Relaxed structures: Al0.1875Ga0.8125N/In0.25Ga0.75N on GaN(0001)

Each layer is strained to the substrate's lattice, and an alloy is one quasirandom cell.

A superlattice of the two layers (Al6Ga36In6N48), relaxed in r2SCAN:
96
Lattice="6.364 0 0 -3.182 5.5114 0 0 0 31.6263" pbc="T T T"
N 1.593 0.94 0.64
N 4.756 0.939 0.635
N 3.174 3.625 0.568
N -0.007 3.631 0.789
Al 3.175 1.832 1.235
Al -0.008 1.807 1.254
Ga -1.622 4.585 1.284
Ga 1.607 4.586 1.284
N -0.006 1.811 3.141
N 3.176 1.875 3.141
N -1.643 4.564 3.228
N 1.632 4.565 3.227
Ga 1.589 0.916 3.811
Ga 4.764 0.917 3.812
Ga -0.005 3.653 3.803
Al 3.177 3.655 3.829
N 3.179 3.66 5.72
N 1.59 0.915 5.759
N 4.768 0.915 5.759
N -0.003 3.663 5.757
Ga -0.003 1.829 6.402
Ga 3.179 1.833 6.401
Ga -1.598 4.584 6.391
Ga 1.592 4.584 6.391
N 3.183 1.833 8.347
N -1.591 4.594 8.347
N 1.592 4.594 8.347
N 0.001 1.832 8.35
Ga 1.592 0.919 9.002
Ga 4.774 0.919 9.001
Ga 0.001 3.671 8.991
Ga 3.183 3.671 8.985
N 0.004 3.637 10.944
N 3.186 3.636 10.926
N 1.595 0.961 10.965
N 4.777 0.961 10.964
Al 0.004 1.839 11.56
Al 3.187 1.846 11.551
Ga -1.593 4.591 11.561
Ga 1.602 4.592 11.561
N 3.19 1.896 13.439
N 0.006 1.846 13.456
N -1.626 4.575 13.506
N 1.641 4.577 13.507
Ga 1.617 0.929 14.091
Ga 4.76 0.928 14.099
Ga 0.009 3.694 14.116
Al 3.189 3.671 14.127
N 1.702 0.886 16.018
N 4.683 0.886 16.032
N 3.19 3.673 16.041
N 0.011 3.792 16.051
Ga -1.589 4.617 16.71
Ga 1.609 4.613 16.723
In 0.015 1.839 16.773
Ga 3.188 1.843 16.757
N -1.66 4.665 18.658
N 1.683 4.656 18.682
N 3.185 1.839 18.76
N 0.022 1.761 18.863
Ga 4.789 0.922 19.431
Ga 3.205 3.702 19.369
Ga 1.595 0.903 19.464
In -0.001 3.722 19.524
N 3.294 3.739 21.312
N 1.514 0.858 21.445
N 4.869 0.965 21.365
N -0.077 3.63 21.641
Ga 0 1.809 22.19
In 3.193 1.856 22.192
Ga -1.614 4.596 22.2
In 1.649 4.605 22.259
N -0.013 1.82 24.208
N -1.623 4.587 24.192
N 3.176 1.849 24.324
N 1.599 4.588 24.376
Ga 1.584 0.902 24.886
Ga 4.76 0.924 24.936
Ga -0.03 3.674 24.883
Ga 3.191 3.673 24.973
N 1.673 0.864 26.825
N -0.022 3.774 26.845
N 4.672 0.88 26.861
N 3.18 3.666 26.928
Ga 1.581 4.604 27.533
In -0.001 1.827 27.608
Ga 3.167 1.821 27.571
Ga -1.603 4.607 27.555
N -1.692 4.657 29.507
N 1.67 4.654 29.494
N 3.168 1.828 29.566
N -0.009 1.734 29.704
Ga 3.169 3.679 30.209
Ga 1.593 0.906 30.289
Ga 4.749 0.905 30.279
In -0.008 3.714 30.307

A superlattice of the two layers (Al4Ga37In7N48), relaxed in r2SCAN:
96
Lattice="6.364 0 0 -3.182 5.5114 0 0 0 31.6263" pbc="T T T"
N -0.02 1.804 0.58
N -1.664 4.556 0.617
N 3.168 1.869 0.76
N 1.619 4.557 0.795
Ga 1.56 0.894 1.284
Ga 4.77 0.914 1.33
Ga -0.037 3.644 1.265
Al 3.179 3.664 1.341
N 1.572 0.902 3.23
N -0.022 3.655 3.222
N 3.181 3.665 3.217
N 4.768 0.912 3.261
Ga -0.008 1.827 3.886
Ga 3.167 1.828 3.865
Ga -1.602 4.58 3.88
Ga 1.58 4.575 3.86
N -0.004 1.827 5.823
N 3.173 1.826 5.808
N -1.596 4.587 5.823
N 1.583 4.583 5.811
Ga 3.174 3.662 6.448
Ga 1.587 0.913 6.466
Ga 4.764 0.91 6.457
Ga -0.004 3.665 6.457
N 1.592 0.953 8.418
N 4.77 0.953 8.411
N -0.001 3.631 8.398
N 3.18 3.628 8.385
Al -0.002 1.831 8.998
Al 3.183 1.835 9.002
Ga -1.595 4.585 9.011
Ga 1.594 4.587 9.011
N 0.003 1.837 10.876
N 3.188 1.881 10.885
N -1.622 4.572 10.952
N 1.631 4.573 10.952
Ga 1.602 0.929 11.531
Ga 4.772 0.928 11.539
Al 3.186 3.663 11.545
Ga 0.005 3.668 11.554
N 3.19 3.665 13.43
N 1.609 0.931 13.465
N 4.773 0.929 13.479
N 0.01 3.676 13.499
Ga 0.014 1.827 14.105
Ga 3.187 1.845 14.137
Ga -1.597 4.605 14.089
Ga 1.616 4.599 14.104
N 0.022 1.748 16.024
N 1.684 4.646 16.039
N -1.659 4.657 16.013
N 3.184 1.84 16.106
Ga 1.579 0.911 16.746
Ga 4.807 0.929 16.711
Ga 3.208 3.7 16.708
In -0.001 3.677 16.808
N 4.893 0.988 18.64
N 3.301 3.746 18.631
N 1.51 0.875 18.723
N -0.069 3.636 18.922
Ga 0.01 1.823 19.49
In 3.202 1.854 19.467
Ga -1.603 4.611 19.479
In 1.651 4.625 19.53
N -0.004 1.832 21.49
N -1.611 4.601 21.462
N 3.188 1.858 21.593
N 1.609 4.602 21.643
Ga -0.018 3.689 22.145
Ga 1.597 0.914 22.153
Ga 4.768 0.933 22.21
Ga 3.201 3.684 22.233
N 1.685 0.875 24.081
N 4.682 0.889 24.131
N -0.01 3.789 24.092
N 3.189 3.674 24.186
In 0.015 1.847 24.847
Ga 3.173 1.83 24.832
Ga -1.589 4.617 24.799
Ga 1.587 4.61 24.791
N 1.666 4.647 26.746
N -1.666 4.661 26.734
N 3.17 1.83 26.825
N 0.013 1.754 26.933
Ga 3.193 3.695 27.423
Ga 1.587 0.897 27.531
Ga 4.775 0.914 27.484
In -0.012 3.714 27.592
N 4.854 0.956 29.413
N 3.285 3.729 29.362
N 1.51 0.847 29.501
N -0.087 3.624 29.699
Ga -0.01 1.798 30.221
In 3.184 1.848 30.249
Ga -1.626 4.587 30.253
In 1.641 4.598 30.304
